Relaxed structures from a DFT study of cyclo[CCH2CH2CH(O)CHCH2CH2CH] adsorbed on Rh(211)

They can include metastable forms and reference structures, such as a clean host or a free molecule. Learned potentials proposed many of the starting structures, and made any amorphous part.

A slab (C8H11ORh72), relaxed in rev-vdW-DF2 with the first 36 atoms held:
92
Lattice="10.4379 0 0 -2.0876 10.227 0 0 0 25" pbc="T T F"
Rh 9.394 0.852 6
Rh 7.307 2.557 6
Rh 5.219 4.261 6
Rh 3.131 5.966 6
Rh 1.044 7.67 6
Rh -1.044 9.375 6
Rh 3.479 0 6.778
Rh 1.392 1.704 6.778
Rh -0.696 3.409 6.778
Rh 7.654 5.114 6.778
Rh 5.567 6.818 6.778
Rh 3.479 8.523 6.778
Rh 5.915 0.852 7.556
Rh 3.827 2.557 7.556
Rh 1.74 4.261 7.556
Rh -0.348 5.966 7.556
Rh 8.002 7.67 7.556
Rh 5.915 9.375 7.556
Rh 0 0 8.334
Rh 8.35 1.704 8.334
Rh 6.263 3.409 8.334
Rh 4.175 5.114 8.334
Rh 2.088 6.818 8.334
Rh 0 8.523 8.334
Rh 2.436 0.852 9.112
Rh 0.348 2.557 9.112
Rh 8.698 4.261 9.112
Rh 6.611 5.966 9.112
Rh 4.523 7.67 9.112
Rh 2.436 9.375 9.112
Rh 6.959 0 9.89
Rh 4.871 1.704 9.89
Rh 2.783 3.409 9.89
Rh 0.696 5.114 9.89
Rh -1.392 6.818 9.89
Rh 6.959 8.523 9.89
Rh 9.384 0.841 10.654
Rh 7.299 2.545 10.657
Rh 5.207 4.247 10.658
Rh 3.114 5.954 10.662
Rh 1.036 7.662 10.656
Rh -1.052 9.362 10.658
Rh 1.381 1.68 11.403
Rh 9.732 3.392 11.397
Rh 7.643 5.102 11.389
Rh 5.539 6.796 11.402
Rh 3.464 8.506 11.404
Rh 1.384 10.205 11.416
Rh 5.914 0.852 12.185
Rh 3.83 2.555 12.208
Rh 1.753 4.255 12.205
Rh -0.339 5.962 12.181
Rh 7.995 7.673 12.176
Rh 5.905 9.375 12.168
Rh 10.417 0.002 13.035
Rh 8.347 1.709 13.033
Rh 6.277 3.415 13.015
Rh 4.161 5.101 13.041
Rh 2.087 6.836 13.043
Rh -0.008 8.521 13.035
Rh 2.383 0.849 13.691
Rh 0.33 2.565 13.694
Rh 8.681 4.264 13.699
Rh 6.602 5.958 13.695
Rh 4.525 7.655 13.69
Rh 2.396 9.36 13.821
Rh 0.637 5.096 14.418
Rh 9.002 6.779 14.415
Rh 6.933 8.48 14.413
Rh 4.836 1.677 14.482
Rh 2.765 3.39 14.489
Rh 4.869 10.167 14.467
C 4.556 0.034 15.682
H 2.403 0.285 15.878
H 5.319 3.64 16.017
C 3.78 9.907 16.239
C 5.145 2.6 16.347
H 7.258 2.366 16.39
O 2.802 3.245 16.418
C 3.299 0.105 16.52
H 3.87 8.837 16.507
C 6.403 2.082 17.028
H 1.032 9.349 16.998
C 3.838 2.585 17.131
C 6.478 0.575 17.318
H 7.529 0.285 17.48
C 3.36 1.2 17.607
H 2.355 1.322 18.04
H 6.541 2.631 17.982
H 4 3.189 18.055
H 5.963 0.339 18.27
H 4.02 0.874 18.426

A slab (C8H11ORh72), relaxed in rev-vdW-DF2 with the first 36 atoms held:
92
Lattice="10.4379 0 0 -2.0876 10.227 0 0 0 25" pbc="T T F"
Rh 9.394 0.852 6
Rh 7.307 2.557 6
Rh 5.219 4.261 6
Rh 3.131 5.966 6
Rh 1.044 7.67 6
Rh -1.044 9.375 6
Rh 3.479 0 6.778
Rh 1.392 1.704 6.778
Rh -0.696 3.409 6.778
Rh 7.654 5.114 6.778
Rh 5.567 6.818 6.778
Rh 3.479 8.523 6.778
Rh 5.915 0.852 7.556
Rh 3.827 2.557 7.556
Rh 1.74 4.261 7.556
Rh -0.348 5.966 7.556
Rh 8.002 7.67 7.556
Rh 5.915 9.375 7.556
Rh 0 0 8.334
Rh 8.35 1.704 8.334
Rh 6.263 3.409 8.334
Rh 4.175 5.114 8.334
Rh 2.088 6.818 8.334
Rh 0 8.523 8.334
Rh 2.436 0.852 9.112
Rh 0.348 2.557 9.112
Rh 8.698 4.261 9.112
Rh 6.611 5.966 9.112
Rh 4.523 7.67 9.112
Rh 2.436 9.375 9.112
Rh 6.959 0 9.89
Rh 4.871 1.704 9.89
Rh 2.783 3.409 9.89
Rh 0.696 5.114 9.89
Rh -1.392 6.818 9.89
Rh 6.959 8.523 9.89
Rh 1.043 7.659 10.643
Rh 9.381 0.842 10.654
Rh 7.293 2.547 10.66
Rh 5.208 4.245 10.654
Rh 3.119 5.949 10.651
Rh -1.052 9.365 10.652
Rh 1.379 1.687 11.395
Rh 9.718 3.395 11.397
Rh 7.615 5.113 11.447
Rh 5.548 6.8 11.404
Rh 3.485 8.488 11.434
Rh 1.387 10.196 11.4
Rh 5.943 0.843 12.207
Rh 3.836 2.543 12.18
Rh 1.731 4.26 12.177
Rh -0.333 5.973 12.164
Rh 7.997 7.681 12.199
Rh 5.936 9.354 12.207
Rh 0.015 0.027 13.006
Rh 8.362 1.715 13.03
Rh 6.267 3.397 13.045
Rh 4.163 5.085 13.003
Rh 2.07 6.815 13.025
Rh -0.003 8.516 13.015
Rh 2.431 0.852 13.696
Rh 0.346 2.561 13.698
Rh 8.693 4.263 13.703
Rh 4.487 7.613 13.724
Rh 2.414 9.362 13.691
Rh 6.558 5.954 13.754
Rh 4.827 1.661 14.419
Rh 2.748 3.367 14.415
Rh 0.661 5.085 14.419
Rh 9.024 6.777 14.45
Rh 4.813 10.19 14.437
Rh 7.059 8.676 14.625
O 5.111 6.774 15.49
H -1.112 9.541 15.776
C 8.302 7.656 16.061
H 4.627 9.553 16.087
C 5.712 9.075 16.209
C 8.474 9.044 16.255
H 7.687 5.684 16.581
C 5.323 7.631 16.618
H 8.312 0.797 16.895
C 7.713 6.68 17.052
H 4.344 7.686 17.145
C 6.359 9.993 17.257
C 7.865 9.742 17.457
H 0.028 0.474 17.622
C 6.302 6.991 17.602
H 5.856 6.044 17.946
H 8.416 6.596 17.901
H 5.809 9.929 18.216
H 8.048 9.128 18.356
H 6.363 7.647 18.485

A slab (C8H11ORh72), relaxed in rev-vdW-DF2 with the first 36 atoms held:
92
Lattice="10.4379 0 0 -2.0876 10.227 0 0 0 25" pbc="T T F"
Rh 9.394 0.852 6
Rh 7.307 2.557 6
Rh 5.219 4.261 6
Rh 3.131 5.966 6
Rh 1.044 7.67 6
Rh -1.044 9.375 6
Rh 3.479 0 6.778
Rh 1.392 1.704 6.778
Rh -0.696 3.409 6.778
Rh 7.654 5.114 6.778
Rh 5.567 6.818 6.778
Rh 3.479 8.523 6.778
Rh 5.915 0.852 7.556
Rh 3.827 2.557 7.556
Rh 1.74 4.261 7.556
Rh -0.348 5.966 7.556
Rh 8.002 7.67 7.556
Rh 5.915 9.375 7.556
Rh 0 0 8.334
Rh 8.35 1.704 8.334
Rh 6.263 3.409 8.334
Rh 4.175 5.114 8.334
Rh 2.088 6.818 8.334
Rh 0 8.523 8.334
Rh 2.436 0.852 9.112
Rh 0.348 2.557 9.112
Rh 8.698 4.261 9.112
Rh 6.611 5.966 9.112
Rh 4.523 7.67 9.112
Rh 2.436 9.375 9.112
Rh 6.959 0 9.89
Rh 4.871 1.704 9.89
Rh 2.783 3.409 9.89
Rh 0.696 5.114 9.89
Rh -1.392 6.818 9.89
Rh 6.959 8.523 9.89
Rh 5.206 4.25 10.64
Rh -1.053 9.357 10.647
Rh 9.368 0.839 10.668
Rh 7.299 2.532 10.656
Rh 3.117 5.954 10.654
Rh 1.033 7.652 10.652
Rh 1.369 1.672 11.398
Rh 9.711 3.368 11.413
Rh 7.641 5.094 11.389
Rh 5.547 6.803 11.401
Rh 3.466 8.504 11.405
Rh 1.385 10.206 11.398
Rh 5.93 0.845 12.2
Rh 3.842 2.557 12.167
Rh 1.741 4.257 12.172
Rh -0.352 5.968 12.18
Rh 8.003 7.685 12.192
Rh 5.908 9.373 12.216
Rh 6.282 3.434 12.974
Rh 4.179 5.096 13.031
Rh 2.095 6.823 13.035
Rh -0.003 8.537 13.03
Rh 8.333 10.22 13.002
Rh 8.353 1.731 13.268
Rh 2.456 0.846 13.69
Rh 0.384 2.551 13.701
Rh 8.712 4.293 13.701
Rh 6.614 5.966 13.686
Rh 4.514 7.644 13.69
Rh 2.401 9.347 13.693
Rh 4.811 1.692 14.449
Rh 2.76 3.366 14.414
Rh 0.695 5.08 14.412
Rh 9.05 6.776 14.413
Rh 6.939 8.464 14.468
Rh 4.831 10.109 14.606
H 6.243 2.8 15.242
C 7.978 1.541 15.27
H 10.039 1.135 15.632
C 6.624 1.811 15.715
C 9.153 1.455 16.214
O 7.181 8.602 16.373
H 9.374 2.482 16.567
H 4.517 8.387 16.562
C 4.887 9.424 16.617
C 6.163 1.579 17.149
H 2.895 10.003 17.145
C 6.31 9.386 17.168
H 5.196 2.084 17.302
C 6.008 0.069 17.419
C 9.031 0.527 17.442
H 10.049 0.351 17.826
H 6.865 2.063 17.85
H 6.257 8.869 18.156
H 8.473 1.013 18.255
H 4.032 10.087 18.502

A slab (C8H11ORh72), relaxed in rev-vdW-DF2 with the first 36 atoms held:
92
Lattice="10.4379 0 0 -2.0876 10.227 0 0 0 25" pbc="T T F"
Rh 9.394 0.852 6
Rh 7.307 2.557 6
Rh 5.219 4.261 6
Rh 3.131 5.966 6
Rh 1.044 7.67 6
Rh -1.044 9.375 6
Rh 3.479 0 6.778
Rh 1.392 1.704 6.778
Rh -0.696 3.409 6.778
Rh 7.654 5.114 6.778
Rh 5.567 6.818 6.778
Rh 3.479 8.523 6.778
Rh 5.915 0.852 7.556
Rh 3.827 2.557 7.556
Rh 1.74 4.261 7.556
Rh -0.348 5.966 7.556
Rh 8.002 7.67 7.556
Rh 5.915 9.375 7.556
Rh 0 0 8.334
Rh 8.35 1.704 8.334
Rh 6.263 3.409 8.334
Rh 4.175 5.114 8.334
Rh 2.088 6.818 8.334
Rh 0 8.523 8.334
Rh 2.436 0.852 9.112
Rh 0.348 2.557 9.112
Rh 8.698 4.261 9.112
Rh 6.611 5.966 9.112
Rh 4.523 7.67 9.112
Rh 2.436 9.375 9.112
Rh 6.959 0 9.89
Rh 4.871 1.704 9.89
Rh 2.783 3.409 9.89
Rh 0.696 5.114 9.89
Rh -1.392 6.818 9.89
Rh 6.959 8.523 9.89
Rh 9.384 0.848 10.652
Rh 7.293 2.552 10.66
Rh 5.209 4.254 10.661
Rh 3.123 5.956 10.657
Rh 1.037 7.66 10.657
Rh -1.052 9.359 10.653
Rh 1.38 1.679 11.402
Rh 9.725 3.393 11.4
Rh 7.63 5.105 11.403
Rh 5.53 6.806 11.428
Rh 3.475 8.492 11.424
Rh 1.388 10.202 11.407
Rh 5.933 0.839 12.21
Rh 3.84 2.549 12.175
Rh 1.745 4.259 12.182
Rh -0.355 5.974 12.178
Rh 7.976 7.688 12.196
Rh 5.905 9.372 12.174
Rh 10.428 0.012 13.015
Rh 8.345 1.711 13.033
Rh 6.266 3.413 13.04
Rh 4.173 5.112 13.038
Rh 2.084 6.816 13.02
Rh -0.019 8.527 13.024
Rh 2.414 0.867 13.69
Rh 0.346 2.564 13.701
Rh 8.701 4.259 13.705
Rh 6.609 5.962 13.696
Rh 2.378 9.348 13.718
Rh 4.492 7.654 13.864
Rh 2.768 3.377 14.422
Rh 0.661 5.081 14.419
Rh 9.019 6.782 14.411
Rh 6.981 8.498 14.441
Rh 4.87 1.696 14.501
Rh 4.815 10.212 14.526
C 2.107 9.548 15.774
H 1.141 10.103 15.843
C 5.331 0.256 15.887
H 2.596 6.366 15.865
H 4.96 6.531 16.009
C 4.398 7.485 16.009
O 6.036 9.357 16.011
H 0.963 7.86 16.351
C 3 7.17 16.512
C 1.947 8.29 16.612
C 5.232 8.5 16.84
C 5.974 0.487 17.236
H 6.746 1.267 17.163
H 5.948 7.897 17.435
H 3.092 6.703 17.516
H 1.845 8.624 17.663
C 4.513 9.424 17.84
H 5.203 0.861 17.937
H 3.764 8.84 18.392
H 5.263 9.746 18.578

A slab (C8H11ORh72), relaxed in rev-vdW-DF2 with the first 36 atoms held:
92
Lattice="10.4379 0 0 -2.0876 10.227 0 0 0 25" pbc="T T F"
Rh 9.394 0.852 6
Rh 7.307 2.557 6
Rh 5.219 4.261 6
Rh 3.131 5.966 6
Rh 1.044 7.67 6
Rh -1.044 9.375 6
Rh 3.479 0 6.778
Rh 1.392 1.704 6.778
Rh -0.696 3.409 6.778
Rh 7.654 5.114 6.778
Rh 5.567 6.818 6.778
Rh 3.479 8.523 6.778
Rh 5.915 0.852 7.556
Rh 3.827 2.557 7.556
Rh 1.74 4.261 7.556
Rh -0.348 5.966 7.556
Rh 8.002 7.67 7.556
Rh 5.915 9.375 7.556
Rh 0 0 8.334
Rh 8.35 1.704 8.334
Rh 6.263 3.409 8.334
Rh 4.175 5.114 8.334
Rh 2.088 6.818 8.334
Rh 0 8.523 8.334
Rh 2.436 0.852 9.112
Rh 0.348 2.557 9.112
Rh 8.698 4.261 9.112
Rh 6.611 5.966 9.112
Rh 4.523 7.67 9.112
Rh 2.436 9.375 9.112
Rh 6.959 0 9.89
Rh 4.871 1.704 9.89
Rh 2.783 3.409 9.89
Rh 0.696 5.114 9.89
Rh -1.392 6.818 9.89
Rh 6.959 8.523 9.89
Rh 5.208 4.251 10.643
Rh 9.369 0.841 10.667
Rh 7.299 2.537 10.651
Rh 3.116 5.953 10.655
Rh 1.031 7.654 10.653
Rh -1.057 9.358 10.651
Rh 1.368 1.674 11.403
Rh 9.708 3.367 11.416
Rh 7.639 5.098 11.386
Rh 5.547 6.801 11.398
Rh 3.465 8.503 11.403
Rh 1.379 10.207 11.4
Rh 5.925 0.85 12.182
Rh 3.839 2.553 12.181
Rh 1.738 4.255 12.177
Rh -0.354 5.97 12.176
Rh 7.997 7.685 12.198
Rh 5.916 9.367 12.209
Rh 6.269 3.433 12.978
Rh 4.173 5.095 13.034
Rh 2.087 6.826 13.03
Rh -0.005 8.538 13.035
Rh 8.324 10.225 13.016
Rh 8.319 1.744 13.283
Rh 2.433 0.845 13.702
Rh 0.37 2.549 13.706
Rh 8.704 4.3 13.696
Rh 6.612 5.968 13.69
Rh 4.508 7.618 13.691
Rh 2.403 9.366 13.697
Rh 4.909 1.697 14.433
Rh 2.754 3.368 14.418
Rh 0.685 5.082 14.414
Rh 9.051 6.778 14.415
Rh 6.929 8.47 14.485
Rh 4.823 10.127 14.493
C 7.781 1.574 15.282
H 9.854 1.158 15.636
H 6.506 3.298 15.639
C 6.512 2.192 15.742
C 8.976 1.501 16.216
O 7.005 8.654 16.4
H 4.316 8.528 16.464
C 4.725 9.552 16.533
H 9.205 2.532 16.551
H 2.721 10.178 16.915
C 5.991 1.749 17.111
C 6.115 9.458 17.154
C 5.817 0.221 17.268
H 5.022 2.243 17.299
C 8.847 0.588 17.451
H 9.858 0.406 17.848
H 6.671 2.157 17.882
H 6.003 8.94 18.137
H 8.276 1.077 18.253
H 3.752 10.201 18.35
